Relaxed structures: Fm-3m Au(111) on I4/m XeIF7(001)

15 cells of Au(111) on 2 of XeIF7(001), with [31-4] along [110]; the film is strained by +2.0% and −1.8% in the plane and −0.1% along its normal. The learned potential PET-MAD placed the film on the substrate, for up to three pairs of terminations. DFT then relaxed up to 6 Å on each side of the interface, with the rest of the substrate held and the rest of the film rigid, and the same atoms of each slab alone.

The interface (Au75F112I16Xe16), relaxed in r2SCAN+rVV10:
219
Lattice="7.4152 7.4152 0 -7.4152 7.4152 0 0 0 50.4" pbc="T T F"
F -3.686 3.703 7.276
F -3.686 11.119 7.276
F -1.879 3.153 8.847
F 1.909 4.251 8.83
F -3.154 5.51 8.849
F 4.261 5.51 8.849
F -4.24 9.299 8.826
F 3.175 9.299 8.826
F -1.879 10.569 8.847
F 1.909 11.667 8.83
I -3.697 3.696 9.132
I -3.697 11.111 9.132
F 1.885 2.906 11.42
Xe 0.021 3.707 11.429
F -1.839 4.513 11.423
F -4.499 5.555 11.416
F 2.916 5.555 11.416
Xe -3.694 7.415 11.441
Xe 3.721 7.415 11.441
F -2.893 9.276 11.429
F 4.522 9.276 11.429
F 1.885 10.322 11.42
Xe 0.021 11.122 11.429
F -1.839 11.928 11.423
F -7.41 7.414 12.65
F 0.005 7.414 12.65
I -3.705 3.711 13.629
I 3.71 3.711 13.629
F -1.883 3.225 13.949
F 1.885 4.188 13.945
F -4.187 9.302 13.942
F 3.228 9.302 13.942
F -1.883 10.64 13.949
F 1.885 11.604 13.945
F -3.228 5.534 13.956
F 4.188 5.534 13.956
F 0.473 1.823 14.194
F -0.48 5.593 14.196
F -5.59 6.947 14.198
F 1.825 6.947 14.198
F -1.819 7.892 14.185
F 5.596 7.892 14.185
F 0.473 9.238 14.194
F -0.48 13.009 14.196
I 0 0 14.529
I 0 7.415 14.529
F -3.708 3.708 15.49
F 3.708 3.708 15.49
F -0.789 1.83 16.723
Xe 0 3.708 16.723
F 0.789 5.586 16.723
F -1.83 6.626 16.723
F 5.586 6.626 16.723
Xe -3.708 7.415 16.723
Xe 3.708 7.415 16.723
F -5.586 8.204 16.723
F 1.83 8.204 16.723
F -0.789 9.245 16.723
Xe 0 11.123 16.723
F 0.789 13.001 16.723
F -3.708 3.708 17.957
F 3.708 3.708 17.957
I 0 0 18.918
I 0 7.415 18.918
F 0.48 1.808 19.245
F -0.48 5.608 19.245
F -5.607 6.935 19.245
F 1.808 6.935 19.245
F -1.808 7.895 19.245
F 5.607 7.895 19.245
F 0.48 9.223 19.245
F -0.48 13.023 19.245
F -1.9 3.228 19.47
F 1.9 4.188 19.47
F -3.228 5.515 19.47
F 4.188 5.515 19.47
F -4.188 9.315 19.47
F 3.228 9.315 19.47
F -1.9 10.643 19.47
F 1.9 11.603 19.47
I -3.708 3.708 19.797
I 3.708 3.708 19.797
F 0 0 20.758
F 0 7.415 20.758
F 1.878 2.918 21.992
Xe 0 3.708 21.992
F -1.878 4.497 21.992
F -4.497 5.537 21.992
F 2.918 5.537 21.992
Xe -3.708 7.415 21.992
Xe 3.708 7.415 21.992
F -2.918 9.293 21.992
F 4.497 9.293 21.992
F 1.878 10.334 21.992
Xe 0 11.123 21.992
F -1.878 11.912 21.992
F 0 0 23.226
F 0 7.415 23.226
I -3.708 3.708 24.186
I 3.708 3.708 24.186
F -1.898 3.226 24.516
F 1.897 4.188 24.519
F -3.232 5.517 24.523
F 4.187 5.517 24.519
F -4.186 9.314 24.521
F 3.226 9.313 24.519
F -1.898 10.647 24.521
F 1.898 11.601 24.521
F 0.485 1.808 24.733
F -0.475 5.599 24.739
F -5.6 6.934 24.737
F 1.824 6.929 24.741
F -1.801 7.891 24.744
F 5.607 7.895 24.735
F 0.488 9.222 24.735
F -0.477 13.015 24.743
I -7.412 7.412 25.072
I 0.012 7.41 25.072
F 3.709 3.718 26.045
F 3.703 11.116 26.045
F -0.774 1.81 27.243
Xe 0.001 3.705 27.233
F 0.772 5.602 27.234
F 5.619 6.64 27.243
Xe 3.724 7.418 27.225
F 1.823 8.186 27.23
F -1.8 6.641 27.274
Xe -3.696 7.415 27.268
F -5.593 8.186 27.267
F -0.755 9.222 27.264
Xe 0.02 11.12 27.255
F 0.795 13.017 27.263
I -0.009 0.014 29.397
I 0.056 7.399 29.392
F 0.678 1.765 29.734
F -0.63 5.649 29.74
F 1.812 6.705 29.683
F 5.654 8.12 29.715
F 0.745 9.149 29.722
F -0.696 13.095 29.74
F -5.678 6.748 29.767
F -1.684 8.083 29.781
F 0.116 7.382 31.247
F 7.38 7.442 31.253
Au -1.035 1.748 33.628
Au 1.436 3.206 33.584
Au -1.025 4.695 33.594
Au 3.913 4.68 33.584
Au -3.499 6.155 33.597
Au 1.464 6.152 33.638
Au 3.923 7.661 33.6
Au -3.503 9.16 33.593
Au 1.455 9.152 33.619
Au -1.023 10.617 33.587
Au 3.916 10.627 33.582
Au 1.442 12.106 33.592
Au -1.043 13.551 33.649
Au -5.939 7.663 33.662
Au -1.061 7.672 33.686
Au -0.219 0.242 36.001
Au -0.212 3.211 36.006
Au -2.683 4.687 35.998
Au 2.265 4.68 36.007
Au -5.159 6.162 36.006
Au -0.213 6.167 36.007
Au 4.72 6.173 36.005
Au -2.703 7.657 36.013
Au 2.254 7.659 36.001
Au -0.21 9.15 36.01
Au 4.725 9.141 36.002
Au -5.157 9.153 36.008
Au -2.681 10.625 35.998
Au 2.269 10.628 36.004
Au -0.21 12.098 36.009
Au 0.623 1.724 38.348
Au -1.849 3.207 38.348
Au 3.095 3.207 38.348
Au -4.321 4.691 38.348
Au 0.623 4.691 38.348
Au -1.849 6.174 38.348
Au 3.095 6.174 38.348
Au -4.321 7.657 38.348
Au 0.623 7.657 38.348
Au 5.566 7.657 38.348
Au -1.849 9.14 38.348
Au 3.095 9.14 38.348
Au 0.623 10.623 38.348
Au -1.849 12.106 38.348
Au 0.623 13.589 38.348
Au -1.035 1.722 40.715
Au 1.437 3.205 40.715
Au -1.035 4.688 40.715
Au 3.909 4.688 40.715
Au -3.507 6.171 40.715
Au 1.437 6.171 40.715
Au -5.979 7.654 40.715
Au -1.035 7.654 40.715
Au 3.908 7.654 40.715
Au -3.507 9.137 40.715
Au 1.437 9.137 40.715
Au -1.035 10.62 40.715
Au 3.908 10.62 40.715
Au 1.437 12.103 40.715
Au -1.035 13.586 40.715
Au -0.219 0.243 43.139
Au -0.219 3.209 43.139
Au -2.691 4.692 43.139
Au 2.253 4.692 43.139
Au -5.162 6.175 43.139
Au -0.219 6.175 43.139
Au 4.725 6.175 43.139
Au -2.691 7.658 43.139
Au 2.253 7.658 43.139
Au -5.162 9.141 43.139
Au -0.219 9.141 43.139
Au 4.725 9.141 43.139
Au -2.691 10.624 43.139
Au 2.253 10.624 43.139
Au -0.219 12.107 43.139

The strained slab of Fm-3m Au(111) alone (Au75), relaxed in r2SCAN+rVV10:
75
Lattice="7.4152 7.4152 0 -7.4152 7.4152 0 0 0 23.04" pbc="T T F"
Au -1.026 1.732 6.784
Au 1.448 3.214 6.784
Au -1.026 4.696 6.783
Au 3.919 4.695 6.783
Au -3.497 6.18 6.784
Au 1.447 6.178 6.784
Au -5.969 7.664 6.784
Au -1.024 7.661 6.783
Au 3.919 7.662 6.783
Au -3.496 9.145 6.784
Au 1.447 9.145 6.783
Au -1.024 10.628 6.784
Au 3.917 10.63 6.783
Au 1.446 12.112 6.783
Au -1.025 13.595 6.784
Au -0.235 0.246 9.182
Au -0.234 3.212 9.183
Au -2.706 4.695 9.182
Au 2.237 4.695 9.183
Au -5.178 6.177 9.183
Au -0.234 6.178 9.183
Au 4.709 6.178 9.182
Au -2.706 7.661 9.183
Au 2.237 7.662 9.182
Au -5.178 9.143 9.182
Au -0.235 9.144 9.182
Au 4.709 9.144 9.182
Au -2.707 10.627 9.183
Au 2.237 10.627 9.182
Au -0.235 12.11 9.183
Au 0.569 1.73 11.525
Au -1.903 3.213 11.525
Au 3.041 3.213 11.525
Au -4.374 4.696 11.525
Au 0.569 4.696 11.525
Au -1.903 6.179 11.525
Au 3.041 6.179 11.525
Au -4.374 7.662 11.525
Au 0.569 7.662 11.525
Au 5.513 7.662 11.525
Au -1.903 9.145 11.525
Au 3.041 9.145 11.525
Au 0.569 10.628 11.525
Au -1.902 12.111 11.525
Au 0.569 13.594 11.525
Au -1.089 1.727 13.892
Au 1.383 3.21 13.892
Au -1.089 4.693 13.892
Au 3.855 4.693 13.892
Au -3.56 6.177 13.892
Au 1.383 6.177 13.892
Au -6.032 7.66 13.892
Au -1.089 7.66 13.892
Au 3.855 7.66 13.892
Au -3.56 9.143 13.892
Au 1.383 9.143 13.892
Au -1.089 10.626 13.892
Au 3.855 10.626 13.892
Au 1.383 12.109 13.892
Au -1.089 13.592 13.892
Au -0.272 3.214 16.316
Au -2.744 4.697 16.316
Au 2.199 4.697 16.316
Au -5.216 6.18 16.316
Au -0.272 6.18 16.316
Au 4.671 6.18 16.316
Au -2.744 7.663 16.316
Au 2.199 7.663 16.316
Au 7.143 7.663 16.316
Au -5.216 9.146 16.316
Au -0.272 9.146 16.316
Au 4.671 9.146 16.316
Au -2.744 10.63 16.316
Au 2.199 10.63 16.316
Au -0.272 12.113 16.316
